Relaxed structures: P63/mmc MoS2(0001) on I-43m Li3NbO4(110)

11 cells of MoS2(0001) on 2 of Li3NbO4(110), with [5-4-10] along [001]; the film is strained by +4.8% and −1.8% in the plane and −0.1% along its normal. The learned potential PET-MAD placed the film on the substrate, for up to three pairs of terminations. DFT then relaxed up to 6 Å on each side of the interface, with the rest of the substrate held and the rest of the film rigid, and the same atoms of each slab alone.

The interface (72 Li, 44 Mo, 24 Nb, 96 O and 88 S atoms), relaxed in r2SCAN+rVV10:
324
Lattice="4.8263 6.8254 0 -9.6526 6.8254 0 0 0 56" pbc="T T F"
O -1.834 5.027 7.226
O -4.298 6.767 7.228
O 2.942 6.767 7.228
O -4.248 11.852 7.226
Li -2.736 3.428 7.438
Li -5.501 5.383 7.444
Li 1.738 5.383 7.444
Li -5.149 10.254 7.438
Nb -3.019 5.96 8.244
Nb -5.432 12.786 8.244
O -4.184 4.314 8.462
O -6.598 11.14 8.462
O -1.822 2.509 8.734
Li -0.711 4.368 8.703
O -6.675 5.939 8.736
O 0.564 5.939 8.736
Li -5.293 7.61 8.705
Li 1.947 7.61 8.705
O -4.235 9.335 8.734
Li -3.124 11.193 8.703
O -9.096 7.607 8.757
O -1.857 7.607 8.757
Li -7.689 9.596 8.897
Li -0.45 9.596 8.897
O 0.563 3.337 10.038
O -6.689 8.466 10.04
O 0.55 8.466 10.04
O -1.85 10.163 10.038
Nb -0.687 1.913 10.081
Li -3.118 3.368 10.085
Li -5.438 5.006 10.087
Li 1.801 5.006 10.087
O -1.857 5.27 10.069
Nb -7.617 6.813 10.08
O -4.063 6.83 10.07
Nb -0.377 6.813 10.08
O 3.177 6.83 10.07
Nb -3.1 8.739 10.081
Li -5.531 10.193 10.085
O -4.27 12.095 10.069
O -9.1 7.604 11.437
O -1.86 7.604 11.437
O -1.738 2.503 11.522
Li 1.899 2.685 11.529
O -4.17 4.341 11.51
O 3.07 4.341 11.51
O -6.712 6.02 11.523
O 0.528 6.02 11.523
O -4.151 9.328 11.522
Li -0.514 9.51 11.529
Li -0.517 4.251 11.712
Nb -3.09 5.869 11.729
Nb 4.149 5.868 11.729
Li -5.475 7.756 11.71
Li 1.764 7.756 11.71
Li -2.93 11.076 11.712
Li -2.925 3.306 12.937
Li -5.561 5.17 12.937
O -1.847 5.163 12.95
Li 1.679 5.17 12.937
O -4.17 6.805 12.95
O 3.07 6.805 12.95
Li -5.338 10.132 12.937
O -4.26 11.988 12.95
Li -0.734 1.757 13.113
O 0.657 3.392 13.101
Li -7.751 6.719 13.113
Li -0.512 6.719 13.113
O -6.673 8.575 13.101
Li -3.147 8.583 13.113
O 0.566 8.575 13.101
O -1.756 10.218 13.101
Nb 1.733 2.45 14.314
Nb -0.68 9.276 14.314
Li -0.655 4.345 14.366
Li -5.338 7.656 14.366
Li 1.902 7.656 14.366
Li -3.069 11.17 14.366
O 0.657 0.929 14.523
O -1.757 7.754 14.523
O -1.88 2.591 14.558
O -4.276 4.191 14.633
O 2.963 4.191 14.633
O -6.583 5.917 14.558
O 0.657 5.917 14.558
Li -2.925 6.102 14.551
Li 4.315 6.102 14.551
O -4.293 9.417 14.558
Li -0.655 1.549 15.981
Nb -2.785 3.413 15.981
O 0.762 3.413 15.981
O -1.88 5.055 15.981
Nb -5.507 5.338 15.981
Nb 1.733 5.337 15.981
Li -7.974 6.724 15.981
O -4.26 6.738 15.981
Li -0.734 6.724 15.981
O 2.979 6.738 15.981
Li -3.069 8.374 15.981
O -6.689 8.682 15.981
O 0.55 8.682 15.981
Nb -5.198 10.238 15.981
O -1.651 10.238 15.981
O -4.293 11.881 15.981
O -4.276 4.191 17.328
O 2.963 4.191 17.328
O 0.657 0.929 17.438
O -1.88 2.591 17.403
O -6.583 5.917 17.403
O 0.657 5.917 17.403
Li -2.925 6.102 17.41
Li 4.315 6.102 17.41
O -1.757 7.754 17.438
O -4.293 9.417 17.403
Nb 1.733 2.45 17.648
Li -0.655 4.345 17.595
Li -5.338 7.656 17.595
Li 1.902 7.656 17.595
Nb -0.68 9.276 17.648
Li -3.069 11.17 17.595
Li -0.734 1.757 18.848
Li -7.751 6.719 18.848
Li -0.512 6.719 18.848
Li -3.147 8.583 18.848
O 0.657 3.392 18.861
O -6.673 8.575 18.861
O 0.566 8.575 18.861
O -1.756 10.218 18.861
Li -2.925 3.306 19.024
Li -5.561 5.17 19.024
O -1.847 5.163 19.012
Li 1.679 5.17 19.024
O -4.17 6.805 19.012
O 3.07 6.805 19.012
Li -5.338 10.132 19.024
O -4.26 11.988 19.012
Nb -3.087 5.872 20.23
Nb 4.151 5.871 20.229
Li -0.518 4.242 20.27
Li -5.478 7.751 20.262
Li 1.76 7.752 20.269
Li -2.931 11.073 20.262
Li 1.894 2.686 20.445
O -6.719 6.026 20.444
O -4.146 9.326 20.437
Li -0.512 9.512 20.445
O 0.546 0.781 20.529
O -1.736 2.498 20.456
O -4.166 4.344 20.455
O 3.07 4.345 20.453
O 0.522 6.023 20.455
O -1.859 7.602 20.526
Nb -0.695 1.909 21.91
O 0.556 3.332 21.941
Li -3.121 3.358 21.891
Li -5.45 5.006 21.888
Li 1.786 4.999 21.892
O -1.86 5.266 21.897
Nb -7.626 6.815 21.893
O -4.074 6.831 21.882
Nb -0.382 6.811 21.907
O 3.167 6.825 21.895
O -6.7 8.469 21.929
O 0.541 8.466 21.941
Nb -3.1 8.736 21.886
Li -5.535 10.174 21.88
O -1.851 10.162 21.927
O -4.27 12.086 21.881
Li 1.934 2.737 23.121
Li -0.481 9.573 23.119
O -6.68 5.946 23.236
O -9.101 7.601 23.203
O -1.863 7.613 23.2
O -4.242 9.334 23.221
O -1.832 2.517 23.252
Li -0.701 4.359 23.289
O 0.563 5.942 23.253
Li -5.319 7.634 23.252
Li 1.926 7.624 23.289
Li -3.099 11.173 23.257
O -4.197 4.331 23.487
O 3.044 4.311 23.486
Nb -3.049 5.952 23.679
Nb -5.45 12.748 23.67
Li -2.77 3.433 24.591
Li -5.532 5.403 24.59
Li 1.734 5.376 24.596
Li -5.148 10.21 24.585
O -1.853 5.058 24.723
O -4.295 6.809 24.694
O 2.973 6.776 24.71
O -4.241 11.827 24.68
S -3.541 3.993 27.245
S -2.656 7.102 27.241
S 0.408 7.722 27.239
S -1.793 10.222 27.24
S -1.343 1.528 27.264
S -0.445 4.615 27.271
S 2.588 5.231 27.281
S -5.765 6.479 27.264
S -7.944 8.975 27.27
S -4.875 9.597 27.252
S -3.988 12.719 27.295
Mo 0.393 0.892 28.824
Mo -1.791 3.369 28.798
Mo 1.275 3.984 28.834
Mo -7.072 5.231 28.814
Mo -3.991 5.853 28.774
Mo -0.918 6.468 28.788
Mo 2.152 7.097 28.794
Mo -6.191 8.33 28.796
Mo -3.111 8.944 28.772
Mo -0.046 9.568 28.783
Mo -5.304 11.442 28.808
S -1.364 1.532 30.348
S -3.553 4.01 30.319
S -0.484 4.632 30.349
S -5.73 6.486 30.334
S -2.671 7.107 30.32
S 0.399 7.731 30.326
S -4.851 9.582 30.325
S -1.793 10.194 30.325
S 2.603 5.259 30.35
S -7.922 8.963 30.359
S -3.987 12.693 30.364
S 0.376 0.845 33.436
S -1.818 3.327 33.436
S 1.253 3.947 33.436
S -7.083 5.188 33.436
S -4.012 5.809 33.436
S -0.94 6.429 33.436
S 2.131 7.05 33.436
S -6.205 8.291 33.436
S -3.134 8.911 33.436
S -0.063 9.532 33.436
S -5.328 11.393 33.436
Mo -1.37 1.481 34.98
Mo -3.564 3.963 34.98
Mo -0.493 4.584 34.98
Mo 2.579 5.204 34.98
Mo -5.758 6.445 34.98
Mo -2.687 7.066 34.98
Mo 0.385 7.686 34.98
Mo -7.952 8.927 34.98
Mo -4.88 9.547 34.98
Mo -1.809 10.168 34.98
Mo -4.003 12.65 34.98
S 0.377 0.846 36.525
S -1.817 3.328 36.525
S 1.254 3.949 36.525
S -7.082 5.19 36.525
S -4.011 5.81 36.525
S -0.939 6.431 36.525
S 2.132 7.051 36.525
S -6.204 8.292 36.525
S -3.133 8.913 36.525
S -0.062 9.533 36.525
S -5.327 11.395 36.525
S -1.377 1.482 39.629
S -3.571 3.964 39.629
S -0.499 4.584 39.629
S 2.572 5.205 39.629
S -5.764 6.446 39.629
S -2.693 7.066 39.629
S 0.378 7.687 39.629
S -7.958 8.928 39.629
S -4.887 9.548 39.629
S -1.816 10.169 39.629
S -4.009 12.651 39.629
Mo 0.37 0.846 41.173
Mo -1.824 3.328 41.173
Mo 1.248 3.948 41.173
Mo -7.089 5.189 41.173
Mo -4.018 5.81 41.173
Mo -0.946 6.43 41.173
Mo 2.125 7.051 41.173
Mo -6.211 8.292 41.173
Mo -3.14 8.912 41.173
Mo -0.069 9.533 41.173
Mo -5.334 11.394 41.173
S -1.377 1.482 42.717
S -3.571 3.964 42.717
S -0.5 4.584 42.717
S 2.572 5.205 42.717
S -5.765 6.446 42.717
S -2.693 7.066 42.717
S 0.378 7.687 42.717
S -7.958 8.928 42.717
S -4.887 9.548 42.717
S -1.816 10.169 42.717
S -4.01 12.651 42.717
S 0.37 0.829 45.767
S -1.823 3.311 45.767
S 1.248 3.932 45.767
S -7.088 5.173 45.767
S -4.017 5.793 45.767
S -0.946 6.414 45.767
S 2.126 7.034 45.767
S -6.211 8.275 45.767
S -3.14 8.896 45.767
S -0.068 9.516 45.767
S -5.333 11.377 45.767
Mo -1.374 1.466 47.312
Mo -3.568 3.948 47.312
Mo -0.496 4.569 47.312
Mo 2.575 5.189 47.312
Mo -5.761 6.43 47.312
Mo -2.69 7.051 47.312
Mo 0.381 7.671 47.312
Mo -7.955 8.912 47.312
Mo -4.884 9.533 47.312
Mo -1.813 10.153 47.312
Mo -4.006 12.635 47.312
S 0.373 0.83 48.856
S -1.821 3.312 48.856
S 1.25 3.933 48.856
S -7.086 5.174 48.856
S -4.015 5.794 48.856
S -0.943 6.415 48.856
S 2.128 7.035 48.856
S -6.208 8.276 48.856
S -3.137 8.897 48.856
S -0.066 9.517 48.856
S -5.331 11.379 48.856

The strained slab of P63/mmc MoS2(0001) alone (44 Mo and 88 S atoms), relaxed in r2SCAN+rVV10:
132
Lattice="4.8263 6.8254 0 -9.6526 6.8254 0 0 0 35.84" pbc="T T F"
S -1.369 1.526 7.129
S -3.563 4.008 7.129
S -0.492 4.628 7.129
S 2.579 5.249 7.129
S -5.757 6.49 7.129
S -2.686 7.11 7.129
S 0.385 7.731 7.129
S -7.951 8.972 7.129
S -4.879 9.592 7.129
S -1.808 10.213 7.129
S -4.002 12.695 7.129
Mo 0.379 0.889 8.667
Mo -1.815 3.371 8.667
Mo 1.256 3.991 8.667
Mo -7.08 5.232 8.667
Mo -4.009 5.853 8.667
Mo -0.938 6.473 8.667
Mo 2.134 7.093 8.667
Mo -6.203 8.334 8.667
Mo -3.131 8.955 8.667
Mo -0.06 9.576 8.667
Mo -5.325 11.437 8.667
S -1.369 1.526 10.206
S -3.563 4.008 10.206
S -0.492 4.628 10.206
S 2.579 5.249 10.206
S -5.757 6.49 10.206
S -2.685 7.11 10.206
S 0.386 7.731 10.206
S -7.95 8.972 10.206
S -4.879 9.592 10.206
S -1.808 10.213 10.206
S -4.002 12.695 10.206
S 0.38 0.865 13.28
S -1.813 3.346 13.28
S 1.258 3.967 13.28
S -7.078 5.208 13.28
S -4.007 5.828 13.28
S -0.936 6.449 13.28
S 2.135 7.069 13.28
S -6.201 8.31 13.28
S -3.13 8.931 13.28
S -0.058 9.551 13.28
S -5.323 11.413 13.28
Mo -1.366 1.501 14.825
Mo -3.559 3.983 14.825
Mo -0.488 4.603 14.825
Mo 2.583 5.224 14.825
Mo -5.753 6.465 14.825
Mo -2.682 7.085 14.825
Mo 0.389 7.706 14.825
Mo -7.947 8.947 14.825
Mo -4.876 9.567 14.825
Mo -1.804 10.188 14.825
Mo -3.998 12.669 14.825
S 0.381 0.866 16.369
S -1.812 3.348 16.369
S 1.259 3.968 16.369
S -7.077 5.209 16.369
S -4.006 5.83 16.369
S -0.935 6.45 16.369
S 2.137 7.071 16.369
S -6.2 8.312 16.369
S -3.129 8.932 16.369
S -0.057 9.553 16.369
S -5.322 11.414 16.369
S -1.372 1.501 19.474
S -3.566 3.983 19.474
S -0.495 4.604 19.474
S 2.576 5.224 19.474
S -5.76 6.465 19.474
S -2.689 7.086 19.474
S 0.383 7.706 19.474
S -7.954 8.947 19.474
S -4.882 9.568 19.474
S -1.811 10.188 19.474
S -4.005 12.67 19.474
Mo 0.374 0.866 21.017
Mo -1.819 3.347 21.017
Mo 1.252 3.968 21.017
Mo -7.084 5.209 21.017
Mo -4.013 5.829 21.017
Mo -0.942 6.45 21.017
Mo 2.13 7.07 21.017
Mo -6.207 8.311 21.017
Mo -3.135 8.932 21.017
Mo -0.064 9.552 21.017
Mo -5.329 11.414 21.017
S -1.373 1.502 22.561
S -3.566 3.983 22.561
S -0.495 4.604 22.561
S 2.576 5.224 22.561
S -5.76 6.465 22.561
S -2.689 7.086 22.561
S 0.383 7.706 22.561
S -7.954 8.947 22.561
S -4.883 9.568 22.561
S -1.811 10.188 22.561
S -4.005 12.67 22.561
S 0.375 0.849 25.612
S -1.819 3.331 25.612
S 1.252 3.951 25.612
S -7.084 5.192 25.612
S -4.013 5.813 25.612
S -0.941 6.433 25.612
S 2.13 7.054 25.612
S -6.206 8.295 25.612
S -3.135 8.915 25.612
S -0.064 9.536 25.612
S -5.329 11.397 25.612
Mo -1.369 1.486 27.156
Mo -3.563 3.968 27.156
Mo -0.492 4.588 27.156
Mo 2.579 5.209 27.156
Mo -5.757 6.45 27.156
Mo -2.686 7.07 27.156
Mo 0.386 7.691 27.156
Mo -7.951 8.932 27.156
Mo -4.88 9.552 27.156
Mo -1.808 10.173 27.156
Mo -4.002 12.655 27.156
S 0.377 0.85 28.7
S -1.816 3.332 28.7
S 1.255 3.952 28.7
S -7.081 5.193 28.7
S -4.01 5.814 28.7
S -0.939 6.434 28.7
S 2.132 7.055 28.7
S -6.204 8.296 28.7
S -3.133 8.916 28.7
S -0.061 9.537 28.7
S -5.326 11.398 28.7

The interface (72 Li, 44 Mo, 24 Nb, 96 O and 88 S atoms), relaxed in r2SCAN+rVV10:
324
Lattice="4.8263 6.8254 0 -9.6526 6.8254 0 0 0 56" pbc="T T F"
O -1.808 4.888 7.301
O -4.023 6.815 7.255
O 3.216 6.815 7.255
O -4.221 11.713 7.301
Li -0.569 1.458 7.401
Li -2.982 8.284 7.401
Li -2.768 3.32 7.516
Li -5.181 10.146 7.516
Nb -3.029 5.742 8.349
Nb -5.442 12.568 8.349
O -4.08 4.171 8.638
Li -5.261 7.381 8.649
Li 1.978 7.381 8.649
O -6.493 10.997 8.638
O -1.674 2.392 8.651
Li -0.544 4.406 8.675
O -4.087 9.217 8.651
Li -2.957 11.232 8.675
O -6.612 5.96 8.808
O 0.627 5.96 8.808
O -9.044 7.637 8.754
O -1.804 7.637 8.754
Li -7.675 9.55 8.976
Li -0.435 9.55 8.976
O 0.575 3.329 10.099
Li -5.417 4.974 10.078
Li 1.823 4.974 10.078
O -1.812 5.27 10.121
Nb -7.58 6.806 10.099
O -4.027 6.784 10.106
Nb -0.34 6.806 10.099
O 3.213 6.784 10.106
O -6.655 8.459 10.123
O 0.585 8.459 10.123
O -1.839 10.154 10.099
O -4.225 12.095 10.121
Nb -0.649 1.885 10.162
Li -3.123 3.282 10.185
Nb -3.062 8.711 10.162
Li -5.536 10.108 10.185
O 0.531 0.796 11.481
O -1.764 2.506 11.531
O -1.882 7.622 11.481
O -4.177 9.332 11.531
O -4.162 4.331 11.578
O -6.712 6.028 11.584
O 0.527 6.028 11.584
Li -7.74 9.507 11.587
Li -0.501 9.507 11.587
O -6.575 11.157 11.578
Li -0.5 4.287 11.739
Li -2.913 11.112 11.739
Nb -3.096 5.862 11.778
Nb 4.143 5.862 11.778
Li -5.505 7.734 11.754
Li 1.735 7.734 11.754
Li -2.925 3.306 12.985
Li -5.561 5.17 12.985
O -1.847 5.163 12.997
Li 1.679 5.17 12.985
O -4.17 6.805 12.997
O 3.07 6.805 12.997
Li -5.338 10.132 12.985
O -4.26 11.988 12.997
O 0.657 3.392 13.148
O -6.673 8.575 13.148
O 0.566 8.575 13.148
O -1.756 10.218 13.148
Li -0.734 1.757 13.161
Li -7.751 6.719 13.161
Li -0.512 6.719 13.161
Li -3.147 8.583 13.161
Nb 1.733 2.45 14.361
Li -0.655 4.345 14.414
Li -5.338 7.656 14.414
Li 1.902 7.656 14.414
Nb -0.68 9.276 14.361
Li -3.069 11.17 14.414
O 0.657 0.929 14.57
O -1.88 2.591 14.606
O -6.583 5.917 14.606
O 0.657 5.917 14.606
Li -2.925 6.102 14.599
Li 4.315 6.102 14.599
O -1.757 7.754 14.57
O -4.293 9.417 14.606
O -4.276 4.191 14.68
O 2.963 4.191 14.68
Li -0.655 1.549 16.028
Nb -2.785 3.413 16.028
O 0.762 3.413 16.028
O -1.88 5.055 16.028
Nb -5.507 5.338 16.028
Nb 1.733 5.337 16.028
Li -7.974 6.724 16.028
O -4.26 6.738 16.028
Li -0.734 6.724 16.028
O 2.979 6.738 16.028
Li -3.069 8.374 16.028
O -6.689 8.682 16.028
O 0.55 8.682 16.028
Nb -5.198 10.238 16.028
O -1.651 10.238 16.028
O -4.293 11.881 16.028
O -4.276 4.191 17.376
O 2.963 4.191 17.376
O 0.657 0.929 17.486
O -1.88 2.591 17.451
O -6.583 5.917 17.451
O 0.657 5.917 17.451
Li -2.925 6.102 17.458
Li 4.315 6.102 17.458
O -1.757 7.754 17.486
O -4.293 9.417 17.451
Li -0.655 4.345 17.642
Li -5.338 7.656 17.642
Li 1.902 7.656 17.642
Li -3.069 11.17 17.642
Nb 1.733 2.45 17.695
Nb -0.68 9.276 17.695
Li -0.734 1.757 18.895
O 0.657 3.392 18.908
Li -7.751 6.719 18.895
Li -0.512 6.719 18.895
O -6.673 8.575 18.908
Li -3.147 8.583 18.895
O 0.566 8.575 18.908
O -1.756 10.218 18.908
Li -2.925 3.306 19.072
Li -5.561 5.17 19.072
O -1.847 5.163 19.059
Li 1.679 5.17 19.072
O -4.17 6.805 19.059
O 3.07 6.805 19.059
Li -5.338 10.132 19.072
O -4.26 11.988 19.059
Li -0.512 4.277 20.333
Nb -3.094 5.864 20.275
Nb 4.143 5.86 20.276
Li -5.504 7.734 20.314
Li 1.738 7.738 20.308
Li -2.923 11.104 20.327
O -1.759 2.499 20.545
O -4.157 4.333 20.487
O -6.718 6.028 20.485
O 0.527 6.032 20.476
O -4.17 9.327 20.53
Li -7.744 9.497 20.482
Li -0.498 9.508 20.479
O -6.573 11.155 20.484
O 0.527 0.797 20.588
O -1.88 7.627 20.573
Nb -0.65 1.877 21.923
Li -3.123 3.274 21.889
O -1.809 5.273 21.92
O -4.03 6.785 21.946
O -6.668 8.452 21.949
O 0.58 8.467 21.942
Nb -3.053 8.713 21.905
Li -5.535 10.085 21.887
O -4.23 12.084 21.928
O 0.576 3.316 21.981
Li -5.429 4.97 21.984
Li 1.803 4.957 21.98
Nb -7.589 6.796 21.976
Nb -0.339 6.811 21.963
O 3.204 6.774 21.955
O -1.828 10.153 21.97
Li -7.694 9.507 23.145
Li -0.439 9.531 23.143
O -6.617 5.955 23.266
O 0.631 5.964 23.251
O -9.059 7.618 23.312
O -1.803 7.646 23.294
O -1.683 2.38 23.431
O -4.066 4.181 23.431
Li -0.481 4.401 23.422
Li -5.276 7.421 23.407
Li 1.952 7.419 23.432
O -4.098 9.221 23.397
O -6.506 10.976 23.418
Li -2.93 11.21 23.409
Nb -3.025 5.758 23.664
Nb -5.471 12.547 23.672
Li -2.735 3.355 24.601
Li -5.18 10.121 24.604
Li -0.586 1.437 24.708
O -1.768 4.96 24.714
Li -2.977 8.324 24.711
O -4.232 11.716 24.728
O -4.018 6.831 24.763
O 3.176 6.766 24.784
S 0.336 4.32 27.229
S 3.41 4.939 27.246
S -1.867 6.806 27.241
S 1.202 7.426 27.236
S -4.049 9.279 27.246
S -0.986 9.905 27.241
S -0.528 1.232 27.266
S -2.752 3.683 27.258
S -4.951 6.172 27.277
S -7.123 8.66 27.253
S -3.152 12.405 27.262
Mo -2.298 1.847 28.789
Mo 0.785 2.492 28.797
Mo -4.494 4.336 28.797
Mo -1.413 4.956 28.767
Mo 1.657 5.58 28.772
Mo -6.676 6.818 28.822
Mo -3.612 7.426 28.793
Mo -0.54 8.056 28.788
Mo -5.803 9.928 28.788
Mo -2.729 10.552 28.785
Mo -4.915 13.018 28.782
S -0.542 1.217 30.323
S -2.733 3.697 30.321
S 0.33 4.335 30.319
S 3.402 4.947 30.322
S -1.858 6.79 30.322
S 1.208 7.415 30.323
S -7.123 8.681 30.338
S -4.053 9.285 30.319
S -0.989 9.9 30.327
S -3.182 12.382 30.344
S -4.925 6.175 30.354
S -2.27 1.905 33.416
S 0.801 2.526 33.416
S -4.464 4.387 33.416
S -1.392 5.008 33.416
S 1.679 5.628 33.416
S -6.657 6.869 33.416
S -3.586 7.49 33.416
S -0.515 8.11 33.416
S -5.78 9.972 33.416
S -2.709 10.592 33.416
S -4.902 13.074 33.416
Mo -0.524 1.269 34.96
Mo -2.717 3.751 34.96
Mo 0.354 4.371 34.96
Mo 3.425 4.992 34.96
Mo -4.911 6.233 34.96
Mo -1.84 6.853 34.96
Mo 1.231 7.474 34.96
Mo -7.105 8.715 34.96
Mo -4.034 9.335 34.96
Mo -0.962 9.956 34.96
Mo -3.156 12.438 34.96
S -2.271 1.904 36.505
S 0.8 2.524 36.505
S -4.465 4.386 36.505
S -1.393 5.006 36.505
S 1.678 5.627 36.505
S -6.659 6.868 36.505
S -3.587 7.488 36.505
S -0.516 8.109 36.505
S -5.781 9.97 36.505
S -2.71 10.591 36.505
S -4.904 13.073 36.505
S -0.517 1.268 39.609
S -2.711 3.75 39.609
S 0.36 4.371 39.609
S 3.432 4.991 39.609
S -4.905 6.232 39.609
S -1.833 6.853 39.609
S 1.238 7.473 39.609
S -7.098 8.714 39.609
S -4.027 9.335 39.609
S -0.956 9.955 39.609
S -3.15 12.437 39.609
Mo -2.264 1.904 41.152
Mo 0.807 2.525 41.152
Mo -4.458 4.386 41.152
Mo -1.386 5.007 41.152
Mo 1.685 5.627 41.152
Mo -6.652 6.868 41.152
Mo -3.58 7.489 41.152
Mo -0.509 8.109 41.152
Mo -5.774 9.97 41.152
Mo -2.703 10.591 41.152
Mo -4.897 13.073 41.152
S -0.517 1.268 42.697
S -2.711 3.75 42.697
S 0.361 4.371 42.697
S 3.432 4.991 42.697
S -4.904 6.232 42.697
S -1.833 6.853 42.697
S 1.238 7.473 42.697
S -7.098 8.714 42.697
S -4.027 9.335 42.697
S -0.956 9.955 42.697
S -3.149 12.437 42.697
S -2.264 1.921 45.747
S 0.807 2.541 45.747
S -4.458 4.403 45.747
S -1.387 5.023 45.747
S 1.684 5.644 45.747
S -6.652 6.885 45.747
S -3.581 7.505 45.747
S -0.51 8.126 45.747
S -5.775 9.987 45.747
S -2.703 10.608 45.747
S -4.897 13.09 45.747
Mo -0.52 1.284 47.291
Mo -2.714 3.766 47.291
Mo 0.358 4.386 47.291
Mo 3.429 5.007 47.291
Mo -4.907 6.248 47.291
Mo -1.836 6.868 47.291
Mo 1.235 7.489 47.291
Mo -7.101 8.729 47.291
Mo -4.03 9.35 47.291
Mo -0.959 9.97 47.291
Mo -3.152 12.453 47.291
S -2.267 1.92 48.836
S 0.804 2.54 48.836
S -4.461 4.402 48.836
S -1.389 5.022 48.836
S 1.682 5.643 48.836
S -6.654 6.884 48.836
S -3.583 7.504 48.836
S -0.512 8.125 48.836
S -5.777 9.986 48.836
S -2.706 10.607 48.836
S -4.899 13.088 48.836
